Relaxed structures from a DFT study of these cases:
- MoO2Cl2 adsorbed on a full inhibitor layer of acetic acid (bound by AcOH + OH* → C2H3O2* + H2O; 5.7 per nm²) on wurtzite CoO(0001) with 5.7 bridging OH per nm² (a model of cobalt's native oxide)
- the reaction [C2H3O2]* + MoO2Cl2 → Cl* + [C2H3O2]MoO2Cl* at a full inhibitor layer of acetic acid (bound by AcOH + OH* → C2H3O2* + H2O; 5.7 per nm²) on wurtzite CoO(0001) with 5.7 bridging OH per nm² (a model of cobalt's native oxide)
- the reaction MoO2Cl2 → MoO2Cl* + Cl* at a full inhibitor layer of acetic acid (bound by AcOH + OH* → C2H3O2* + H2O; 5.7 per nm²) on wurtzite CoO(0001) with 5.7 bridging OH per nm² (a model of cobalt's native oxide)
- MoO2Cl2 adsorbed on a full inhibitor layer of acetic acid (bound by AcOH + OH* → C2H3O2* + H2O; 5.7 per nm²), less one molecule per cell, on wurtzite CoO(0001) with 5.7 bridging OH per nm² (a model of cobalt's native oxide)
- the reaction O-H* + MoO2Cl2 → O-MoO2Cl* + HCl at a full inhibitor layer of acetic acid (bound by AcOH + OH* → C2H3O2* + H2O; 5.7 per nm²), less one molecule per cell, on wurtzite CoO(0001) with 5.7 bridging OH per nm² (a model of cobalt's native oxide)
- the reaction [C2H3O2]* + MoO2Cl2 → Cl* + [C2H3O2]MoO2Cl* at a full inhibitor layer of acetic acid (bound by AcOH + OH* → C2H3O2* + H2O; 5.7 per nm²), less one molecule per cell, on wurtzite CoO(0001) with 5.7 bridging OH per nm² (a model of cobalt's native oxide)

They can include metastable forms and reference structures, such as a clean host or a free molecule. Learned potentials proposed many of the starting structures, and made any amorphous part.

A slab (C14Cl2Co48H30MoO65), relaxed in r2SCAN+rVV10 with the first 40 atoms held:
160
Lattice="12.7368 0 0 -6.3684 11.0304 0 0 0 25" pbc="T T F"
H 1.754 0.906 6.001
H 8.122 0.905 6.001
H 0.161 3.662 6
H 6.529 3.664 6.001
H -1.429 6.42 6.001
H 4.937 6.42 6.001
H -3.023 9.176 6.001
H 3.343 9.177 6.001
O 1.616 0.841 6.953
O 7.983 0.842 6.953
O 4.662 0.851 7.036
O 11.029 0.853 7.035
O 0.023 3.599 6.952
O 3.07 3.609 7.035
O 6.391 3.6 6.953
O 9.437 3.61 7.036
O -1.568 6.356 6.953
O 1.477 6.366 7.035
O 4.799 6.357 6.953
O 7.845 6.368 7.035
O -3.161 9.113 6.953
O -0.115 9.124 7.035
O 3.206 9.114 6.953
O 6.253 9.125 7.036
Co -0.131 1.685 7.573
Co 6.237 1.686 7.574
Co -1.722 4.443 7.574
Co 4.645 4.444 7.574
Co -3.314 7.199 7.574
Co 3.053 7.201 7.574
Co -4.906 9.958 7.574
Co 1.461 9.959 7.574
Co 3.227 1.888 7.74
Co 9.595 1.89 7.74
Co 1.635 4.645 7.739
Co 8.002 4.647 7.74
Co 0.044 7.403 7.741
Co 6.411 7.405 7.739
Co -1.549 10.16 7.74
Co 4.818 10.162 7.739
O -0.06 1.848 9.532
O 6.333 1.815 9.535
O -1.688 4.612 9.527
O 4.727 4.613 9.542
O 3.157 7.326 9.546
O -3.254 7.351 9.538
O -4.762 10.128 9.521
O 1.604 10.1 9.511
O 3.171 1.81 9.679
O 9.53 1.838 9.688
O 1.532 4.58 9.68
O 7.869 4.586 9.684
O -0.022 7.321 9.672
O 6.3 7.341 9.684
O -1.63 10.076 9.681
O 4.783 10.136 9.679
Co 1.518 0.923 10.208
Co 7.913 0.888 10.216
Co 6.262 3.634 10.244
Co -0.117 3.679 10.203
Co -1.672 6.438 10.215
Co 0.018 9.194 10.235
Co 3.174 9.17 10.199
Co 4.774 0.896 10.318
Co 3.157 3.674 10.266
Co 9.488 3.694 10.306
Co 1.581 6.433 10.323
Co 4.709 6.411 10.313
Co 7.914 6.445 10.312
Co -3.243 9.16 10.284
Co 6.399 9.211 10.259
Co 11.13 0.945 10.362
O 7.964 0.773 12.15
O -0.17 3.699 12.149
O 3.305 9.134 12.134
O 1.492 0.953 12.151
O 6.227 3.519 12.202
O 3.119 3.654 12.214
O -1.59 6.455 12.153
O -3.191 9.1 12.245
O 0.069 9.202 12.167
O 6.471 9.245 12.19
O 4.742 0.854 12.276
O 11.078 0.948 12.333
O 9.398 3.694 12.263
O 1.562 6.415 12.291
O 4.785 6.377 12.294
O 7.872 6.436 12.27
Co 3.124 1.799 12.832
Co 1.476 4.54 12.774
Co -1.72 4.647 12.838
Co 7.759 4.572 12.821
Co 1.712 9.996 12.849
Co 6.404 1.69 12.882
Co 9.432 1.838 12.895
Co -0.047 1.896 12.889
Co 4.727 4.534 12.924
Co -3.199 7.269 12.909
Co 3.192 7.344 12.886
Co -0.026 7.391 12.878
Co 6.321 7.434 12.926
Co -1.558 10.019 12.852
Co 4.846 10.097 12.854
Co -4.698 10.177 12.871
O 3.094 1.47 14.749
O 1.409 4.183 14.711
O 6.806 1.443 14.764
O 9.029 1.805 14.788
O 0.107 2.351 14.788
O 4.112 4.538 14.816
O -1.991 4.855 14.751
O -3.122 6.802 14.802
O -0.28 7.682 14.794
O 2.984 7.667 14.796
O 6.262 7.975 14.798
O -1.423 9.625 14.755
O 1.973 9.682 14.761
O 5.189 9.956 14.766
O -4.343 10.518 14.762
H 3.133 4.432 14.904
Cl 7.023 4.793 15.008
C 2.63 0.444 15.33
C 7.924 1.537 15.348
C 0.681 3.329 15.329
C -2.629 5.773 15.348
C -0.876 8.653 15.348
C 5.877 9.054 15.334
C 2.514 8.701 15.354
Mo 4.91 4.522 16.616
C 2.789 0.38 16.82
C 7.95 1.357 16.836
C 0.53 3.518 16.806
C -2.809 5.605 16.829
C -0.986 8.642 16.846
C 2.629 8.795 16.847
C 6.244 9.268 16.773
H 7.261 8.918 16.938
H 0.388 4.576 17.021
H 9.625 4.579 17.034
H 6.142 10.319 17.035
H 8.895 0.914 17.142
H 3.635 0.987 17.135
O 5.273 2.947 17.069
H -2.015 8.38 17.101
H 3.434 9.498 17.07
H -3.466 10.378 17.142
H 7.101 0.763 17.163
H -0.3 2.924 17.18
H -3.552 6.299 17.213
H -0.794 9.64 17.24
H 1.879 0.775 17.28
H 7.861 2.345 17.295
H 1.458 3.222 17.299
H -1.851 5.771 17.326
H 2.86 7.825 17.283
H -0.313 7.91 17.287
H 1.717 9.208 17.272
O 3.427 4.848 17.352
H 5.587 8.666 17.402
Cl 6.218 5.903 17.91

A slab (C14Co48H30O63), relaxed in r2SCAN+rVV10 with the first 40 atoms held:
155
Lattice="12.7368 0 0 -6.3684 11.0304 0 0 0 25" pbc="T T F"
H 1.754 0.906 6.001
H 8.122 0.905 6.001
H 0.161 3.662 6
H 6.529 3.664 6.001
H -1.429 6.42 6.001
H 4.937 6.42 6.001
H -3.023 9.176 6.001
H 3.343 9.177 6.001
O 1.616 0.841 6.953
O 7.983 0.842 6.953
O 4.662 0.851 7.036
O 11.029 0.853 7.035
O 0.023 3.599 6.952
O 3.07 3.609 7.035
O 6.391 3.6 6.953
O 9.437 3.61 7.036
O -1.568 6.356 6.953
O 1.477 6.366 7.035
O 4.799 6.357 6.953
O 7.845 6.368 7.035
O -3.161 9.113 6.953
O -0.115 9.124 7.035
O 3.206 9.114 6.953
O 6.253 9.125 7.036
Co -0.131 1.685 7.573
Co 6.237 1.686 7.574
Co -1.722 4.443 7.574
Co 4.645 4.444 7.574
Co -3.314 7.199 7.574
Co 3.053 7.201 7.574
Co -4.906 9.958 7.574
Co 1.461 9.959 7.574
Co 3.227 1.888 7.74
Co 9.595 1.89 7.74
Co 1.635 4.645 7.739
Co 8.002 4.647 7.74
Co 0.044 7.403 7.741
Co 6.411 7.405 7.739
Co -1.549 10.16 7.74
Co 4.818 10.162 7.739
O -0.057 1.841 9.537
O 6.341 1.777 9.519
O -1.673 4.593 9.535
O 4.724 4.608 9.536
O 3.125 7.343 9.54
O -3.24 7.357 9.531
O -4.755 10.142 9.522
O 1.595 10.093 9.514
O 3.183 1.85 9.696
O 9.541 1.846 9.695
O 1.582 4.562 9.698
O 7.897 4.584 9.668
O -0.022 7.313 9.674
O 6.291 7.351 9.677
O -1.631 10.075 9.683
O 4.77 10.146 9.681
Co 1.537 0.941 10.212
Co 7.927 0.883 10.214
Co 6.282 3.62 10.172
Co -0.085 3.678 10.199
Co -1.67 6.424 10.211
Co 0.011 9.185 10.239
Co 3.166 9.175 10.208
Co 6.397 9.228 10.236
Co 4.774 0.898 10.319
Co 9.494 3.697 10.34
Co 1.576 6.417 10.336
Co 4.683 6.418 10.265
Co 7.915 6.446 10.271
Co -3.242 9.161 10.282
Co 11.132 0.951 10.383
Co 3.195 3.689 10.377
O 6.298 3.431 12.076
O -0.101 3.698 12.148
O 3.297 9.156 12.146
O 7.996 0.771 12.151
O 1.527 0.964 12.157
O -1.605 6.435 12.152
O 4.684 6.402 12.232
O 7.867 6.441 12.21
O -3.2 9.081 12.247
O 0.052 9.192 12.177
O 6.455 9.256 12.173
O 4.725 0.832 12.278
O 9.388 3.723 12.302
O 1.534 6.398 12.304
O 11.08 0.951 12.365
O 3.241 3.701 12.362
Co 6.406 1.666 12.823
Co -1.675 4.615 12.812
Co 6.272 7.41 12.789
Co 1.694 10 12.839
Co -4.701 10.172 12.846
Co 3.147 1.813 12.883
Co -0.025 1.894 12.891
Co 9.434 1.859 12.915
Co 1.537 4.528 12.864
Co 4.905 4.575 12.914
Co 7.73 4.59 12.871
Co -3.221 7.244 12.883
Co -0.049 7.375 12.878
Co 3.135 7.367 12.887
Co -1.577 10.009 12.858
Co 4.848 10.099 12.878
O 6.337 4.876 14.225
O 6.723 1.529 14.738
O -1.972 4.792 14.738
O -3.313 6.603 14.747
O 6.182 7.76 14.721
O 3.036 1.386 14.784
O 8.941 1.927 14.808
O 0.082 2.284 14.801
O 1.236 4.222 14.763
H 6.348 5.67 14.775
O -0.388 7.648 14.792
O 2.865 7.695 14.797
O -1.513 9.601 14.771
O 1.889 9.726 14.768
O 5.166 9.769 14.792
O -4.464 10.466 14.763
C 2.496 0.392 15.344
C 7.824 1.661 15.342
C 0.573 3.317 15.344
C -2.755 5.607 15.299
C -1.005 8.601 15.349
C 5.789 8.807 15.319
C 2.383 8.72 15.356
C 2.532 0.347 16.846
C 7.795 1.533 16.839
C 0.387 3.474 16.827
C -3.053 5.356 16.752
C -1.195 8.525 16.84
C 6.098 8.88 16.788
H 9.46 4.298 16.888
H 7.172 8.747 16.915
C 2.424 8.766 16.857
H -2.233 8.238 17.026
H 6.988 0.868 17.141
H 0.198 4.522 17.057
H 8.859 5.974 17.097
H 3.346 9.273 17.149
H 1.536 0.596 17.219
H 3.255 1.06 17.236
H 8.756 1.183 17.211
H -0.425 2.844 17.183
H 1.589 9.347 17.244
H 5.787 9.834 17.207
H -3.599 10.369 17.18
H 7.594 2.52 17.263
H 1.316 3.188 17.325
H -2.16 5.577 17.34
H -0.534 7.784 17.284
H 2.431 7.761 17.272
H 5.598 8.058 17.303
H -1.038 9.505 17.288

A slab (C14Cl2Co48H30MoO65), relaxed in r2SCAN+rVV10 with the first 40 atoms held:
160
Lattice="12.7368 0 0 -6.3684 11.0304 0 0 0 25" pbc="T T F"
H 1.754 0.906 6.001
H 8.122 0.905 6.001
H 0.161 3.662 6
H 6.529 3.664 6.001
H -1.429 6.42 6.001
H 4.937 6.42 6.001
H -3.023 9.176 6.001
H 3.343 9.177 6.001
O 1.616 0.841 6.953
O 7.983 0.842 6.953
O 4.662 0.851 7.036
O 11.029 0.853 7.035
O 0.023 3.599 6.952
O 3.07 3.609 7.035
O 6.391 3.6 6.953
O 9.437 3.61 7.036
O -1.568 6.356 6.953
O 1.477 6.366 7.035
O 4.799 6.357 6.953
O 7.845 6.368 7.035
O -3.161 9.113 6.953
O -0.115 9.124 7.035
O 3.206 9.114 6.953
O 6.253 9.125 7.036
Co -0.131 1.685 7.573
Co 6.237 1.686 7.574
Co -1.722 4.443 7.574
Co 4.645 4.444 7.574
Co -3.314 7.199 7.574
Co 3.053 7.201 7.574
Co -4.906 9.958 7.574
Co 1.461 9.959 7.574
Co 3.227 1.888 7.74
Co 9.595 1.89 7.74
Co 1.635 4.645 7.739
Co 8.002 4.647 7.74
Co 0.044 7.403 7.741
Co 6.411 7.405 7.739
Co -1.549 10.16 7.74
Co 4.818 10.162 7.739
O 6.333 1.835 9.539
O -0.051 1.857 9.531
O -1.673 4.604 9.53
O 4.731 4.594 9.546
O -3.26 7.339 9.545
O 3.118 7.331 9.539
O -4.751 10.126 9.516
O 1.595 10.105 9.508
O 3.181 1.825 9.682
O 9.537 1.841 9.683
O 1.543 4.581 9.684
O 7.877 4.578 9.687
O -0.016 7.314 9.677
O 6.326 7.338 9.678
O -1.631 10.076 9.681
O 4.779 10.12 9.676
Co 1.53 0.923 10.189
Co 7.913 0.897 10.199
Co -0.1 3.685 10.223
Co -1.67 6.433 10.211
Co 4.698 6.427 10.232
Co 0.016 9.189 10.234
Co 3.16 9.169 10.197
Co 6.408 9.211 10.248
Co 4.781 0.899 10.312
Co 11.136 0.937 10.335
Co 6.278 3.643 10.286
Co 3.155 3.681 10.297
Co 9.498 3.695 10.311
Co 7.918 6.425 10.342
Co -3.239 9.152 10.284
Co 1.573 6.418 10.367
O 7.978 0.791 12.127
O 1.522 0.931 12.128
O 3.281 9.148 12.128
O -0.13 3.71 12.171
O -1.598 6.45 12.152
O 4.741 6.451 12.188
O -3.185 9.091 12.245
O 0.063 9.198 12.166
O 6.489 9.241 12.179
O 4.768 0.862 12.272
O 11.096 0.921 12.3
O 6.253 3.57 12.254
O 3.082 3.652 12.259
O 9.418 3.689 12.265
O 1.552 6.383 12.338
O 7.857 6.391 12.303
Co 3.139 1.786 12.828
Co -0.027 1.874 12.822
Co -1.7 4.64 12.837
Co 4.682 4.602 12.782
Co 1.694 10.018 12.843
Co 4.849 10.074 12.829
Co 6.427 1.712 12.863
Co 9.466 1.825 12.874
Co -3.21 7.258 12.901
Co -0.034 7.385 12.878
Co 3.167 7.361 12.897
Co 6.298 7.424 12.872
Co -1.559 10.023 12.853
Co -4.684 10.169 12.88
Co 1.479 4.528 12.951
Co 7.821 4.552 12.968
O 6.892 1.419 14.723
O 3.091 1.474 14.735
O 0.023 2.247 14.73
O -2.014 4.849 14.748
O 4.593 5.052 14.666
O 5.214 9.854 14.729
O 9.109 1.806 14.774
O -3.177 6.777 14.794
O -0.295 7.686 14.789
O 2.945 7.723 14.791
O 6.274 7.867 14.777
O -1.423 9.637 14.758
O 1.963 9.75 14.757
O -4.341 10.52 14.771
O 1.167 4.18 14.878
O 7.331 4.536 14.862
C 2.628 0.458 15.328
C 7.999 1.531 15.322
C -2.666 5.758 15.343
C -0.875 8.664 15.348
C 2.511 8.771 15.348
C 5.902 8.961 15.305
C 0.439 3.246 15.369
Mo 5.856 4.662 15.833
H 2.188 4.865 16.163
O 5.533 3.141 16.485
C 6.291 9.219 16.729
C 2.786 0.415 16.819
C 8.013 1.359 16.812
C 0.074 3.322 16.82
C -2.837 5.602 16.826
C -0.954 8.658 16.848
C 2.679 8.888 16.834
H 7.308 8.872 16.897
H 6.196 10.279 16.949
H -0.852 2.775 16.983
H 9.619 4.573 17.049
H 3.495 9.59 17.014
H 8.899 0.801 17.107
H 3.525 1.146 17.14
H -0.018 4.355 17.143
H -1.978 8.401 17.128
H -3.303 10.441 17.13
H 7.101 0.878 17.153
H -3.587 6.29 17.206
H -0.748 9.657 17.233
H 1.823 0.644 17.28
H 8.068 2.349 17.27
Cl 2.84 5.139 17.278
H -1.88 5.795 17.313
H -0.272 7.927 17.275
H 2.921 7.925 17.274
H 1.784 9.312 17.284
H 0.871 2.865 17.41
H 5.635 8.648 17.388
Cl 6.278 5.993 17.647

A slab (C14ClCo48H29MoO65), relaxed in r2SCAN+rVV10 with the first 40 atoms held:
158
Lattice="12.7368 0 0 -6.3684 11.0304 0 0 0 25" pbc="T T F"
H 1.754 0.906 6.001
H 8.122 0.905 6.001
H 0.161 3.662 6
H 6.529 3.664 6.001
H -1.429 6.42 6.001
H 4.937 6.42 6.001
H -3.023 9.176 6.001
H 3.343 9.177 6.001
O 1.616 0.841 6.953
O 7.983 0.842 6.953
O 4.662 0.851 7.036
O 11.029 0.853 7.035
O 0.023 3.599 6.952
O 3.07 3.609 7.035
O 6.391 3.6 6.953
O 9.437 3.61 7.036
O -1.568 6.356 6.953
O 1.477 6.366 7.035
O 4.799 6.357 6.953
O 7.845 6.368 7.035
O -3.161 9.113 6.953
O -0.115 9.124 7.035
O 3.206 9.114 6.953
O 6.253 9.125 7.036
Co -0.131 1.685 7.573
Co 6.237 1.686 7.574
Co -1.722 4.443 7.574
Co 4.645 4.444 7.574
Co -3.314 7.199 7.574
Co 3.053 7.201 7.574
Co -4.906 9.958 7.574
Co 1.461 9.959 7.574
Co 3.227 1.888 7.74
Co 9.595 1.89 7.74
Co 1.635 4.645 7.739
Co 8.002 4.647 7.74
Co 0.044 7.403 7.741
Co 6.411 7.405 7.739
Co -1.549 10.16 7.74
Co 4.818 10.162 7.739
O -0.05 1.846 9.53
O 6.336 1.832 9.54
O -1.679 4.604 9.528
O 4.736 4.592 9.547
O -3.259 7.338 9.545
O 3.136 7.332 9.538
O -4.75 10.126 9.519
O 1.598 10.101 9.509
O 3.177 1.814 9.68
O 9.541 1.835 9.686
O 1.536 4.578 9.68
O 7.876 4.575 9.688
O -0.026 7.317 9.674
O 6.327 7.337 9.681
O -1.63 10.073 9.681
O 4.782 10.126 9.677
Co 1.526 0.92 10.206
Co 7.916 0.893 10.203
Co -0.108 3.675 10.213
Co -1.673 6.43 10.219
Co 4.706 6.42 10.247
Co 0.017 9.189 10.237
Co 3.166 9.171 10.197
Co 6.408 9.212 10.247
Co 4.781 0.897 10.308
Co 6.279 3.639 10.291
Co 3.153 3.675 10.276
Co 9.497 3.691 10.31
Co 1.574 6.425 10.336
Co 7.92 6.422 10.34
Co -3.238 9.15 10.284
Co 11.142 0.938 10.353
O 7.978 0.782 12.134
O 1.512 0.939 12.145
O 3.288 9.149 12.129
O 3.079 3.647 12.233
O -0.156 3.684 12.155
O -1.599 6.442 12.16
O 4.753 6.429 12.21
O -3.181 9.089 12.247
O 0.067 9.199 12.168
O 6.488 9.243 12.18
O 4.768 0.863 12.268
O 11.106 0.929 12.321
O 6.252 3.568 12.263
O 9.409 3.688 12.266
O 1.553 6.402 12.3
O 7.865 6.393 12.303
Co 3.138 1.791 12.827
Co -1.701 4.631 12.844
Co 4.669 4.581 12.795
Co -1.555 10.026 12.85
Co 4.851 10.079 12.836
Co 6.426 1.707 12.866
Co 9.466 1.825 12.869
Co -0.025 1.881 12.895
Co 1.458 4.539 12.876
Co -3.205 7.259 12.912
Co -0.033 7.383 12.873
Co 3.169 7.354 12.877
Co 6.308 7.425 12.868
Co 1.701 10.009 12.852
Co -4.682 10.171 12.876
Co 7.819 4.555 12.968
O 6.888 1.408 14.73
O 3.139 1.454 14.732
O 4.538 4.879 14.719
O 5.218 9.854 14.737
O 9.109 1.775 14.77
O 0.136 2.248 14.801
O 1.176 4.249 14.767
O -2.046 4.828 14.751
O -3.189 6.768 14.806
O -0.308 7.673 14.785
O 2.969 7.683 14.778
O 6.297 7.877 14.773
O -1.417 9.635 14.756
O 1.965 9.701 14.767
O -4.31 10.509 14.766
O 7.337 4.56 14.873
C 2.681 0.434 15.321
C 8.004 1.484 15.319
C -2.704 5.73 15.345
C -0.891 8.649 15.342
C 2.509 8.712 15.345
C 5.931 8.973 15.301
C 0.6 3.289 15.353
Mo 5.858 4.616 15.845
O 5.616 3.124 16.598
C 6.357 9.254 16.711
C 2.872 0.379 16.808
C 8.034 1.245 16.799
C 0.48 3.397 16.846
C -2.915 5.541 16.821
C -1.006 8.621 16.84
C 2.643 8.788 16.839
H 7.327 8.8 16.901
H 6.388 10.329 16.87
H 9.611 4.492 17.022
H 7.175 0.654 17.107
H 8.972 0.768 17.074
H 3.761 0.942 17.086
H 0.038 4.362 17.093
H -2.038 8.362 17.088
H 3.467 9.471 17.059
H -3.437 10.378 17.146
H -0.124 2.589 17.249
H 9.015 6.175 17.183
H -0.81 9.612 17.248
H 2.005 0.844 17.283
H 7.973 2.21 17.305
H 1.483 3.377 17.277
H -1.992 5.801 17.344
H 2.866 7.81 17.257
H -0.339 7.88 17.273
H 1.745 9.213 17.283
H 5.637 8.809 17.399
Cl 5.944 6.074 17.6

A slab (C14Cl2Co48H30MoO65), relaxed in r2SCAN+rVV10 with the first 40 atoms held:
160
Lattice="12.7368 0 0 -6.3684 11.0304 0 0 0 25" pbc="T T F"
H 1.754 0.906 6.001
H 8.122 0.905 6.001
H 0.161 3.662 6
H 6.529 3.664 6.001
H -1.429 6.42 6.001
H 4.937 6.42 6.001
H -3.023 9.176 6.001
H 3.343 9.177 6.001
O 1.616 0.841 6.953
O 7.983 0.842 6.953
O 4.662 0.851 7.036
O 11.029 0.853 7.035
O 0.023 3.599 6.952
O 3.07 3.609 7.035
O 6.391 3.6 6.953
O 9.437 3.61 7.036
O -1.568 6.356 6.953
O 1.477 6.366 7.035
O 4.799 6.357 6.953
O 7.845 6.368 7.035
O -3.161 9.113 6.953
O -0.115 9.124 7.035
O 3.206 9.114 6.953
O 6.253 9.125 7.036
Co -0.131 1.685 7.573
Co 6.237 1.686 7.574
Co -1.722 4.443 7.574
Co 4.645 4.444 7.574
Co -3.314 7.199 7.574
Co 3.053 7.201 7.574
Co -4.906 9.958 7.574
Co 1.461 9.959 7.574
Co 3.227 1.888 7.74
Co 9.595 1.89 7.74
Co 1.635 4.645 7.739
Co 8.002 4.647 7.74
Co 0.044 7.403 7.741
Co 6.411 7.405 7.739
Co -1.549 10.16 7.74
Co 4.818 10.162 7.739
O 6.336 1.821 9.535
O -0.042 1.86 9.524
O -1.66 4.605 9.532
O 4.753 4.613 9.547
O -3.284 7.349 9.544
O 3.128 7.328 9.539
O 1.574 10.071 9.515
O -4.78 10.155 9.521
O 9.51 1.804 9.677
O 3.183 1.851 9.69
O 1.588 4.566 9.69
O 7.912 4.582 9.669
O -0.08 7.296 9.675
O 6.294 7.355 9.682
O -1.642 10.082 9.675
O 4.767 10.128 9.682
Co 1.534 0.947 10.222
Co 7.898 0.858 10.211
Co 6.307 3.649 10.239
Co -0.077 3.686 10.205
Co -0.017 9.168 10.238
Co 3.154 9.163 10.207
Co 4.77 0.902 10.303
Co 11.142 0.954 10.325
Co 3.204 3.695 10.349
Co 9.511 3.666 10.278
Co -1.722 6.421 10.253
Co 1.55 6.428 10.303
Co 4.695 6.428 10.292
Co 7.887 6.427 10.318
Co -3.264 9.173 10.26
Co 6.393 9.22 10.274
O -0.079 3.73 12.149
O 3.273 9.143 12.144
O 7.947 0.709 12.152
O 1.553 1.019 12.16
O 6.404 3.565 12.182
O 9.457 3.606 12.22
O -1.765 6.423 12.218
O -3.203 9.13 12.211
O 0.007 9.159 12.17
O 6.481 9.281 12.206
O 4.751 0.85 12.264
O 11.136 1.018 12.284
O 3.264 3.735 12.33
O 7.727 6.334 12.257
O 1.465 6.424 12.259
O 4.708 6.444 12.265
Co 6.407 1.714 12.758
Co -1.69 4.581 12.802
Co 1.555 4.57 12.839
Co -3.391 7.294 12.839
Co 4.815 10.151 12.774
Co 3.177 1.85 12.879
Co 9.443 1.762 12.855
Co 0.004 1.938 12.932
Co 4.913 4.625 12.856
Co -0.139 7.347 12.868
Co 3.1 7.346 12.882
Co 1.651 9.935 12.865
Co -1.585 10.02 12.878
Co -4.695 10.228 12.872
Co 7.948 4.533 13.027
Co 6.279 7.463 12.967
O 6.106 4.702 14.578
O 5.428 8.149 14.616
O 8.96 1.472 14.743
O 6.764 1.932 14.689
H 6.251 3.733 14.678
O 1.378 4.249 14.737
O -1.921 4.334 14.729
O 2.602 7.487 14.75
O -0.628 7.571 14.743
O 5.059 10.337 14.697
O 3.193 1.479 14.787
O 0.268 2.289 14.838
O 1.764 9.57 14.784
O -1.478 9.656 14.799
O -4.401 10.621 14.754
Cl 8.402 7.437 14.911
O 8.605 4.421 15.047
C 5.441 9.258 15.236
C 2.629 0.49 15.344
C 7.818 1.494 15.272
C 2.2 8.52 15.348
C -1.126 8.568 15.343
C 0.818 3.303 15.36
C 9.807 4.148 15.44
Mo 6.875 5.341 16.365
H 6.966 0.117 16.597
H 10.567 2.602 16.622
C 7.646 0.968 16.661
H 6.963 9.046 16.674
C 5.905 9.316 16.656
C 2.733 0.38 16.837
C 10.031 3.539 16.789
O 5.587 6.331 16.778
C -1.362 8.429 16.819
C 2.268 8.521 16.848
C 0.847 3.407 16.858
H -2.412 8.155 16.955
H 8.597 0.65 17.077
H 5.773 10.321 17.051
H -3.469 10.372 17.114
H 3.526 1.019 17.22
H 1.886 3.34 17.186
O 6.577 3.9 17.181
H 0.479 4.391 17.15
H 2.543 7.537 17.219
H -0.749 7.635 17.237
H 3.022 9.249 17.153
H 1.779 0.687 17.271
H 7.174 1.727 17.284
H 0.258 2.624 17.327
H 9.105 3.356 17.323
H 5.379 8.577 17.258
H 1.321 8.847 17.273
H -1.189 9.375 17.33
H -2.07 4.197 17.379
Cl 8.477 6.182 17.835
